Relaxed point defects in BaAg5In (I-4m2)

Each is one defect in a periodic cell, named by the atoms that it adds and removes. Nearby atoms may have rearranged, and its site needn't be the most stable one. Unless it was free, the lattice is the bulk crystal's, which may come from another functional.

One Ba vacancy (Ag40Ba7In8), relaxed in r2SCAN:
55
Lattice="0 0 11.3305 7.3605 -7.3605 -5.6652 7.3605 7.3605 5.6652" pbc="T T T"
Ag 5.973 -5.967 -2.902
Ag 8.748 -5.967 -2.902
In 7.36 -3.679 -1.412
Ag 5.086 -5.086 0
Ag 5.001 -2.264 -0.002
Ag 9.719 -2.264 -0.002
Ag 2.078 -2.078 0
Ba 7.36 0 0.006
Ag 7.36 -3.688 1.412
In 3.671 0 1.423
In 11.05 0 1.423
Ba 3.684 -3.677 2.833
Ba 11.037 -3.677 2.833
Ag 5.954 -1.407 2.833
Ag 8.767 -1.407 2.833
Ag 5.954 1.407 2.833
Ag 8.767 1.407 2.833
Ba 3.684 3.677 2.833
Ba 11.037 3.677 2.833
In 7.36 -3.689 4.243
In 7.36 3.689 4.243
Ag 3.673 0 4.253
Ag 11.048 0 4.253
Ag 5.282 -5.282 5.665
Ag 5.097 -2.359 5.668
Ag 9.624 -2.359 5.668
Ag 2.274 -2.274 5.665
Ba 0 0 5.665
Ba 7.36 0 5.66
Ag 2.274 2.274 5.665
Ag 5.097 2.359 5.668
Ag 9.624 2.359 5.668
Ag 5.282 5.282 5.665
Ag 7.36 -3.67 7.089
In 3.682 0 7.077
In 11.039 0 7.077
Ag 7.36 3.67 7.089
Ag 5.973 5.967 8.428
Ag 8.748 5.967 8.428
Ag 5.952 -1.409 8.498
Ag 8.769 -1.409 8.498
Ag 5.952 1.409 8.498
Ag 8.769 1.409 8.498
Ag 1.393 -1.387 8.567
Ag 13.328 -1.387 8.567
Ag 1.393 1.387 8.567
Ag 13.328 1.387 8.567
Ag 3.69 0 9.907
Ag 11.031 0 9.907
In 7.36 3.679 9.918
Ag 2.078 2.078 11.33
Ag 5.001 2.264 11.328
Ag 9.719 2.264 11.328
Ag 5.086 5.086 11.33
Ag 7.36 3.688 12.743

One Ag vacancy (Ag39Ba8In8), relaxed in r2SCAN:
55
Lattice="0 0 11.3305 7.3605 -7.3605 -5.6652 7.3605 7.3605 5.6652" pbc="T T T"
Ag 5.966 -5.947 -2.852
In 7.374 -3.677 -1.422
Ag 2.276 -2.274 -0.002
Ag 5.104 -2.314 0.027
Ag 9.69 -2.267 -0.006
Ba 7.356 -0.008 0.005
Ag 7.363 -3.666 1.406
In 3.724 -0.024 1.427
In 11.066 0.012 1.414
Ag 8.732 -5.953 2.67
Ag 1.416 -1.413 2.811
Ag 5.947 -1.414 2.833
Ag 8.775 -1.391 2.807
Ag 8.779 1.419 2.833
Ag 5.947 -5.945 2.854
Ba 11.01 -3.7 2.882
Ag 5.969 1.415 2.858
Ag 1.407 1.372 2.996
In 7.336 -3.636 4.239
Ag 11.047 -0.017 4.25
Ag 3.695 0.002 4.26
In 7.372 3.706 4.251
Ag 5.047 -2.256 5.639
Ag 5.087 -5.085 5.667
Ag 9.562 -2.348 5.671
Ba 7.353 -0.004 5.66
Ag 12.445 2.246 5.661
Ag 2.286 2.286 5.665
Ag 5.094 2.329 5.671
Ag 9.632 2.259 5.66
Ag 5.169 5.169 5.665
Ag 7.299 -3.624 7.079
In 3.683 0.013 7.087
In 11.039 -0.028 7.085
Ag 7.376 3.687 7.079
Ag 5.967 5.957 8.436
Ba 3.686 -3.675 8.498
Ag 1.413 -1.394 8.517
Ag 5.965 -1.395 8.498
Ag 8.779 -1.413 8.499
Ag 5.947 1.419 8.496
Ag 8.76 1.399 8.498
Ba 11.027 3.667 8.498
Ag 13.318 -1.394 8.56
Ag 3.736 -0.062 9.917
Ag 11.047 0.016 9.917
In 7.333 3.679 9.911
Ba 0.241 0.241 11.33
Ag 5.013 2.201 11.325
Ag 9.62 2.271 11.336
Ag 5.051 5.051 11.33
Ag 9.607 5.084 11.335
Ba 7.326 7.326 11.33
Ag 7.344 3.687 12.746
Ba 3.661 3.649 14.114

One In vacancy (Ag40Ba8In7), relaxed in r2SCAN:
55
Lattice="0 0 11.3305 7.3605 -7.3605 -5.6652 7.3605 7.3605 5.6652" pbc="T T T"
Ag 5.977 -5.967 -2.883
Ag 8.744 -5.967 -2.883
Ba 3.725 -3.68 -2.812
Ba 10.996 -3.68 -2.812
Ba 7.36 -7.316 -0.02
Ba 7.36 -0.044 -0.02
Ag 5.074 -5.064 0.05
Ag 9.647 -5.064 0.05
Ag 5.074 -2.297 0.05
Ag 9.647 -2.297 0.05
Ag 7.36 -3.68 1.253
In 3.69 0.01 1.416
In 11.031 0.01 1.416
Ag 5.96 -5.95 2.838
Ag 8.761 -5.95 2.838
Ba 3.696 -3.68 2.828
Ba 11.025 -3.68 2.828
Ag 5.96 -1.411 2.838
Ag 8.761 -1.411 2.838
Ag 5.949 1.412 2.827
Ag 8.772 1.412 2.827
In 7.36 -3.68 4.249
Ag 3.657 0.024 4.249
Ag 11.064 0.024 4.249
In 7.36 3.68 4.243
Ba 7.36 -7.345 5.67
Ag 5.091 -5.08 5.66
Ag 9.63 -5.08 5.66
Ag 2.268 -2.268 5.671
Ag 5.091 -2.28 5.66
Ag 9.63 -2.28 5.66
Ba 7.36 -0.016 5.67
Ag 5.105 2.26 5.658
Ag 9.616 2.26 5.658
Ag 5.105 5.101 5.658
Ag 9.616 5.101 5.658
In 3.67 -0.01 7.082
In 11.05 -0.01 7.082
Ag 7.36 3.68 7.082
Ag 7.36 -3.68 7.245
Ag 5.977 -1.393 8.448
Ag 8.744 -1.393 8.448
Ag 1.412 -1.412 8.492
Ag 5.94 1.425 8.505
Ag 8.781 1.425 8.505
Ag 5.94 5.935 8.505
Ag 8.781 5.935 8.505
Ag 3.704 -0.024 9.914
Ag 11.017 -0.024 9.914
In 7.36 3.68 9.92
Ag 5.092 2.268 11.336
Ag 9.629 2.268 11.336
Ag 5.092 5.092 11.336
Ag 7.36 3.68 12.747
Ag 5.949 5.948 14.158
